Relaxed surfaces of Ta11Al4 (P42/mnm)

Miller indices refer to the conventional cell with roughly a = 10.0 Å, c = 5.2 Å. A slab's termination, or an adsorbate's site, needn't be the most stable one. Unless it was free, the lattice is the bulk crystal's, which may come from another functional.

A (211) slab (32 Al and 88 Ta atoms), relaxed in r2SCAN with the first 43 atoms held:
120
Lattice="11.2759 0 0 -4.7432 13.5968 0 0 0 28.1429" pbc="T T F"
Ta 8.759 2.934 11.631
Ta 3.019 5.006 11.623
Ta -1.477 5.627 11.854
Ta 1.789 12.425 11.854
Ta 5.303 6.248 12.084
Ta -0.437 8.32 12.076
Al 8.869 0.114 12.311
Ta 3.121 1.945 12.538
Ta 7.699 7.619 12.504
Ta -2.706 12.601 12.492
Ta 2.707 8.033 12.576
Ta -0.023 1.422 12.78
Ta 4.009 10.869 12.871
Ta 6.261 1.458 13.199
Al 0.86 5.971 13.175
Al 6.859 10.472 13.247
Ta 7.579 4.479 13.316
Al 1.221 10.289 13.415
Al 4.729 4.07 13.679
Al -0.909 3.887 13.847
Ta -1.629 9.88 13.778
Al 5.091 8.389 13.92
Ta -0.311 12.901 13.895
Ta 1.941 3.49 14.223
Ta 5.973 12.937 14.314
Ta 3.244 6.326 14.518
Ta 8.657 1.758 14.602
Ta -1.748 6.74 14.59
Ta 2.829 12.415 14.556
Al 1.824 0.648 14.784
Ta 6.387 6.04 15.018
Ta 0.647 8.112 15.01
Ta 4.161 1.934 15.24
Ta 7.427 8.733 15.24
Ta 2.932 9.354 15.471
Ta -2.809 11.426 15.463
Al 6.498 3.221 15.697
Ta -0.334 2.11 15.879
Ta 0.749 5.051 15.925
Ta 5.327 10.725 15.891
Ta 0.335 11.14 15.963
Ta 8.881 4.528 16.167
Ta 6.381 0.379 16.258
Ta -0.741 7.035 7.697
Ta 2.122 10.636 7.819
Ta 7.935 0.43 7.918
Ta 7.921 6.119 7.893
Ta -2.826 8.928 7.997
Ta 2.88 0.62 8.097
Al 1.826 7.951 8.108
Ta 0.757 2.519 8.34
Ta -4.595 13.338 8.305
Ta 5.448 1.87 8.425
Ta 4.233 9.28 8.38
Ta 1.86 5.069 8.814
Ta 7.66 3.154 8.856
Al 6.448 10.658 8.978
Ta -0.418 9.482 9.101
Ta 0.917 12.515 9.068
Ta 5.144 5.001 9.201
Ta -1.221 4.685 9.252
Ta -2.347 12 9.418
Ta 6.415 7.681 9.537
Ta 3.884 12.058 9.734
Ta 9.934 1.308 9.826
Al 3.168 2.856 9.796
Al 3.554 7.206 10.049
Al -2.08 7.381 9.991
Ta 0.693 6.756 10.339
Al 7.115 0.974 10.4
Al 1.435 0.864 10.467
Ta 2.078 9.763 10.466
Al 7.468 5.316 10.574
Ta 4.281 0.386 10.749
Ta -2.932 9.845 10.864
Ta 5.621 3.24 11.103
Ta 0.629 3.568 11.078
Ta 5.13 9.352 11.093
Ta 6.301 12.314 11.184
Al -0.527 11.128 11.393
Ta 3.847 4.572 16.585
Al -1.502 9.054 16.583
Al 4.506 13.545 16.656
Ta 5.261 7.613 16.78
Al -1.185 13.405 16.782
Al 2.373 7.15 17.046
Al 8.05 6.99 17.2
Ta -4.037 12.971 17.2
Ta 2.053 2.371 17.349
Al 2.759 11.531 17.274
Ta 8.359 2.411 17.712
Ta -0.438 6.635 17.659
Ta 5.088 1.988 17.876
Ta 6.248 4.939 17.924
Ta 0.955 9.454 17.912
Ta 7.211 9.707 17.948
Al -0.504 3.753 18.107
Ta -1.683 11.202 18.335
Ta 3.94 9.242 18.428
Ta 1.781 5.075 18.734
Ta 5.013 11.831 18.817
Ta 0.57 12.542 18.772
Ta 10.845 0.966 18.875
Al 4.059 6.413 19.078
Ta 7.662 0.234 19.185
Ta 8.6 5.157 19.175
Ta 2.674 0.495 19.345
Ta -1.819 8.237 19.373
Ta 3.823 3.479 19.508
Ta 6.602 7.346 19.479
Ta 1.322 7.684 19.737
Al -3.807 12.017 19.847
Al 6.75 3.061 19.94
Ta 2.592 10.995 19.963
Al 1.13 2.837 20.159
Ta 9.449 2.707 20.279
Ta -0.371 5.562 20.342
Al 5.796 9.814 20.4
Al -0.071 10.168 20.37
Al 5.122 1.085 20.512

A (111) slab (48 Al and 132 Ta atoms), relaxed in r2SCAN:
180
Lattice="11.2759 0 0 -4.7432 22.0474 0 0 0 27.4312" pbc="T T F"
Ta 10.888 0.312 7.783
Al 1.018 6.444 8.1
Al 2.823 8.68 8.085
Al -1.391 17.498 8.114
Al 0.406 19.722 8.128
Ta 0.089 9.031 8.235
Ta -2.343 20.114 8.189
Al 2.231 1.067 8.276
Ta -0.93 4.563 8.323
Al 8.33 8.6 8.349
Ta 4.232 11 8.341
Ta -3.352 15.614 8.343
Al 5.963 19.639 8.279
Ta 1.852 22.02 8.325
Al -0.117 12.094 8.353
Ta 2.42 3.853 8.535
Ta 5.636 7.824 8.527
Ta 0.061 14.892 8.518
Ta 3.278 18.875 8.526
Ta 5.324 4.811 8.595
Ta 2.948 15.834 8.589
Ta 8.136 2.527 9.008
Ta 5.681 13.638 9.023
Ta 4.782 2.243 9.209
Ta 7.724 5.855 9.2
Ta 2.434 13.269 9.209
Ta 5.344 16.898 9.218
Ta 3.31 6.443 9.507
Ta 0.933 17.456 9.482
Ta -0.263 2.216 9.694
Ta 6.71 10.844 9.675
Ta -2.661 13.218 9.668
Ta 4.302 21.838 9.687
Ta -1.218 6.959 9.886
Ta -1.402 10.239 9.909
Ta 1.85 10.75 9.892
Ta -3.597 17.999 9.904
Ta -3.759 21.252 9.932
Ta -0.55 21.779 9.894
Ta 1.045 4.861 10.495
Ta 4.396 9.002 10.486
Ta -1.339 15.865 10.483
Ta 1.995 19.997 10.49
Ta 1.191 8.146 10.706
Ta -1.17 19.161 10.705
Al 6.564 0.841 10.849
Al 9.469 4.426 10.85
Al 4.197 11.862 10.861
Al 1.457 15.249 10.944
Al 7.089 15.453 10.86
Al 3.197 17.409 10.949
Ta 2.17 2.003 10.976
Ta 6.691 3.706 11.023
Al 3.842 4.236 10.96
Al 5.582 6.383 10.956
Ta 7.388 8.512 10.951
Ta -0.246 13.034 10.952
Ta 4.309 14.733 11.047
Ta 5.029 19.514 10.978
Ta 8.881 1.934 11.694
Ta 6.519 12.95 11.653
Ta 11.137 0.115 12.118
Ta 8.767 11.13 12.08
Ta 4.427 1.893 12.288
Ta 7.992 6.302 12.282
Al -1.429 8.453 12.3
Al 0.341 10.641 12.3
Ta 2.044 12.908 12.281
Ta 5.614 17.326 12.289
Al -3.805 19.473 12.322
Al -2.031 21.673 12.32
Al -0.018 3.007 12.484
Ta 2.996 6.692 12.521
Al 5.961 10.421 12.476
Al -2.408 14.028 12.472
Ta 0.615 17.715 12.508
Al 3.588 21.438 12.48
Ta -0.117 5.908 12.661
Ta 3.11 9.901 12.665
Ta -2.499 16.93 12.658
Ta 0.725 20.926 12.652
Ta 5.5 4.676 13.248
Ta 3.106 15.696 13.237
Ta 2.358 4.121 13.335
Ta 5.371 7.865 13.329
Ta -0.031 15.137 13.309
Ta 3.004 18.88 13.315
Ta 6.781 1.714 13.712
Ta 8.666 4.045 13.713
Ta 0.895 8.385 13.716
Ta 4.399 12.726 13.718
Ta 6.285 15.057 13.719
Ta -1.477 19.409 13.716
Ta 1.82 1.633 14.122
Ta 7.694 8.906 14.103
Ta -0.569 12.65 14.096
Ta 5.318 19.938 14.117
Ta 9.959 1.075 14.195
Ta 7.565 12.095 14.184
Ta -1.321 6.87 14.767
Ta 1.907 10.863 14.77
Ta -3.679 17.892 14.779
Ta -0.455 21.888 14.773
Ta -1.207 10.078 14.91
Al 1.808 13.764 14.947
Ta -3.568 21.103 14.923
Al 4.198 2.743 14.959
Al 7.104 6.349 14.955
Al 4.734 17.38 14.951
Al 1.449 6.129 15.131
Al 3.218 8.317 15.131
Ta 5.073 10.468 15.15
Ta -2.638 14.878 15.143
Al -0.923 17.145 15.111
Al 0.852 19.345 15.11
Ta 2.709 21.492 15.142
Ta -0.255 3.863 15.151
Ta 1.928 16.656 15.313
Ta 4.298 5.641 15.351
Ta 4.185 14.836 15.737
Ta 6.547 3.82 15.778
Ta 8.756 2.038 16.385
Ta 6.374 13.064 16.408
Al 0.332 1.522 16.487
Ta 2.035 3.737 16.479
Ta 5.677 8.259 16.48
Al 7.484 10.388 16.475
Al -2.052 12.534 16.471
Ta -0.38 14.768 16.455
Ta 3.293 19.304 16.453
Al 5.125 21.409 16.483
Al 5.976 1.318 16.571
Al 8.869 4.908 16.571
Al 3.596 12.345 16.581
Al 6.502 15.929 16.582
Ta 0.598 8.625 16.725
Ta -1.784 19.657 16.726
Ta 3.128 0.906 16.948
Ta 8.669 7.768 16.946
Ta 0.745 11.91 16.936
Ta 6.327 18.821 16.941
Ta -0.061 6.02 17.539
Ta 3.191 6.532 17.522
Ta 3.008 9.811 17.545
Ta -2.403 17.039 17.537
Ta 0.805 17.566 17.499
Ta 0.643 20.819 17.527
Ta 2.053 14.555 17.737
Ta 4.02 16.98 17.744
Ta 4.451 3.553 17.763
Ta 6.355 5.927 17.756
Ta -1.521 10.327 17.924
Ta -3.886 21.362 17.95
Ta -0.644 3.502 18.222
Ta 5.341 10.915 18.231
Ta -2.992 14.528 18.222
Ta 2.979 21.92 18.213
Ta 7.385 3.133 18.408
Ta 4.929 14.244 18.423
Ta 10.118 0.936 18.842
Ta 7.742 11.96 18.836
Ta 1.728 1.878 18.913
Ta 7.43 8.946 18.904
Ta -0.63 12.918 18.896
Ta 5.044 19.943 18.905
Ta 5.141 1.156 19.088
Al 1.906 4.676 19.078
Ta 8.833 5.771 19.09
Al 4.736 8.171 19.082
Ta 2.719 12.207 19.108
Ta 6.47 16.798 19.106
Ta 1.7 7.74 19.197
Al -0.441 15.703 19.155
Ta -0.611 18.704 19.242
Al 2.359 19.179 19.152
Al -1.033 8.09 19.346
Al 0.771 10.326 19.331
Al -3.359 19.096 19.303
Al -1.563 21.32 19.317
Ta 2.177 16.459 19.648
